Relaxed crystal structures

LaPdSi2 (Cmcm), relaxed in r2SCAN:
{"group": "Cmcm", "cell": {"a": 4.344, "b": 17.101, "c": 4.243}, "sites": [["La", "4c", 0, 0.1055, 0.25], ["Pd", "4c", 0, 0.3199, 0.25], ["Si", "4c", 0, 0.464, 0.25], ["Si", "4c", 0, 0.7506, 0.25]]}
